Relaxed surfaces of InCdAsS (Pca21)

Miller indices refer to the conventional cell with roughly a = 7.3 Å, b = 8.5 Å, c = 6.9 Å. A slab's termination, or an adsorbate's site, needn't be the most stable one. Unless it was free, the lattice is the bulk crystal's, which may come from another functional.

A (010) slab (8 As, 8 Cd, 8 In and 8 S atoms), relaxed in r2SCAN:
32
Lattice="6.9511 0 0 0 7.3383 0 0 0 29.2123" pbc="T T F"
S 2.682 0.533 7.111
S 6.158 3.136 7.111
Cd 0.302 0.965 7.666
Cd 3.778 2.704 7.666
In 6.831 4.234 9.279
As 2.507 4.297 9.268
As 5.983 6.71 9.268
In 3.355 6.773 9.279
In 6.83 0.571 11.444
In 3.354 3.098 11.444
As 2.506 0.616 11.474
As 5.982 3.053 11.474
Cd 0.037 4.32 13.526
Cd 3.513 6.687 13.526
S 2.625 4.262 13.592
S 6.1 6.746 13.592
S 2.625 0.592 15.62
S 6.1 3.077 15.62
Cd 0.037 0.651 15.686
Cd 3.513 3.018 15.686
As 2.506 4.285 17.739
As 5.982 6.722 17.739
In 6.83 4.24 17.768
In 3.354 6.768 17.768
As 2.507 0.628 19.945
In 6.831 0.565 19.933
As 5.983 3.041 19.945
In 3.355 3.104 19.933
Cd 0.302 4.635 21.546
Cd 3.778 6.373 21.546
S 2.682 4.202 22.102
S 6.158 6.806 22.102

A (100) slab (8 As, 8 Cd, 8 In and 8 S atoms), relaxed in r2SCAN:
32
Lattice="6.9511 0 0 0 8.4486 0 0 0 26.6992" pbc="T T F"
As 6.137 1.087 6.787
S 6.206 5.265 7.199
In 3.814 1.037 7.785
Cd 3.845 5.291 7.817
Cd 6.892 3.07 8.344
In 6.763 7.472 8.284
S 2.627 3.156 8.478
As 2.466 7.374 8.486
As 5.967 7.341 10.813
S 6.088 3.185 10.86
Cd 3.5 3.167 10.953
In 3.344 7.422 10.989
In 6.798 1.037 12.04
S 2.6 5.267 12.144
Cd 6.949 5.287 12.102
As 2.465 1.118 12.188
As 5.941 1.118 14.511
Cd 3.474 5.287 14.597
S 6.076 5.267 14.555
In 3.323 1.037 14.659
Cd 0.024 3.167 15.746
In 6.82 7.422 15.71
S 2.613 3.185 15.839
As 2.491 7.341 15.886
S 6.103 3.156 18.221
As 5.942 7.374 18.213
Cd 3.417 3.07 18.355
In 3.288 7.472 18.415
In 0.338 1.037 18.914
Cd 0.369 5.291 18.882
S 2.73 5.265 19.5
As 2.662 1.087 19.912

A (110) slab (8 As, 8 Cd, 8 In and 8 S atoms), relaxed in r2SCAN with the first 12 atoms held:
32
Lattice="6.9511 0 0 0 11.1906 0 0 0 24.6041" pbc="T T F"
Cd 3.557 2.801 10.423
S 6.143 2.863 10.458
In 6.874 9.222 11.337
As 2.541 9.185 11.434
Cd 3.557 6.803 11.808
S 6.143 6.828 11.874
As 2.541 2.098 12.73
In 6.874 1.997 12.753
In 3.399 10.873 13.239
As 6.016 10.772 13.261
S 2.668 6.042 14.117
Cd 0.081 6.067 14.184
As 2.641 8.564 7.004
As 6.135 5.703 7.455
In 0.214 8.045 7.715
In 3.785 6.516 8.089
S 2.737 1.285 8.536
As 5.994 10.019 8.978
Cd 0.362 1.047 9.121
In 3.334 10.084 9.066
Cd 0.022 5.289 9.919
S 2.673 5.215 9.972
As 6.007 3.668 14.582
In 3.357 3.609 14.751
Cd 3.93 7.813 15.394
Cd 0.022 9.906 15.581
S 2.674 10.001 15.556
S 6.241 7.556 16.081
In 0.294 2.368 16.476
Cd 3.776 0.771 16.848
As 2.643 3.061 17.217
S 6.182 0.355 17.406

A (120) slab (12 As, 12 Cd, 12 In and 12 S atoms), relaxed in r2SCAN:
48
Lattice="6.9511 0 0 0 16.9345 0 0 0 23.0269" pbc="T T F"
As 2.615 0.055 6.849
As 2.67 12.691 6.859
S 2.676 4.27 7.125
S 2.712 8.493 7.148
In 0.221 16.913 7.722
Cd 0.327 4.291 7.835
In 0.332 12.725 7.802
Cd 0.433 8.55 7.959
In 3.257 14.841 8.247
In 3.264 2.131 8.333
Cd 3.441 6.386 8.333
Cd 3.413 10.642 8.31
As 5.923 2.154 8.411
S 6.082 6.445 8.507
As 5.915 14.792 8.547
S 6.088 10.638 8.57
As 2.46 6.431 10.804
S 2.579 10.618 10.831
S 2.579 14.804 10.789
As 2.458 2.115 10.856
In 6.776 2.121 10.916
In 6.79 6.358 11.008
Cd 6.932 14.865 11.005
Cd 6.941 10.67 11.073
In 3.315 4.292 12.019
Cd 3.456 12.719 12.022
Cd 3.465 16.914 11.954
In 3.301 8.529 12.111
S 6.054 0.031 12.196
As 5.936 4.218 12.223
As 5.934 8.534 12.171
S 6.054 12.78 12.238
S 2.613 0.012 14.457
S 2.606 4.205 14.52
As 2.439 12.792 14.48
As 2.448 8.495 14.616
Cd 6.888 0.008 14.717
Cd 6.916 4.263 14.694
In 6.74 8.518 14.694
In 6.733 12.743 14.78
Cd 3.908 2.099 15.068
Cd 3.802 6.358 15.192
In 3.808 14.859 15.225
In 3.697 10.671 15.305
S 6.187 2.157 15.878
S 6.151 6.379 15.902
As 6.09 10.595 16.178
As 6.145 14.893 16.168
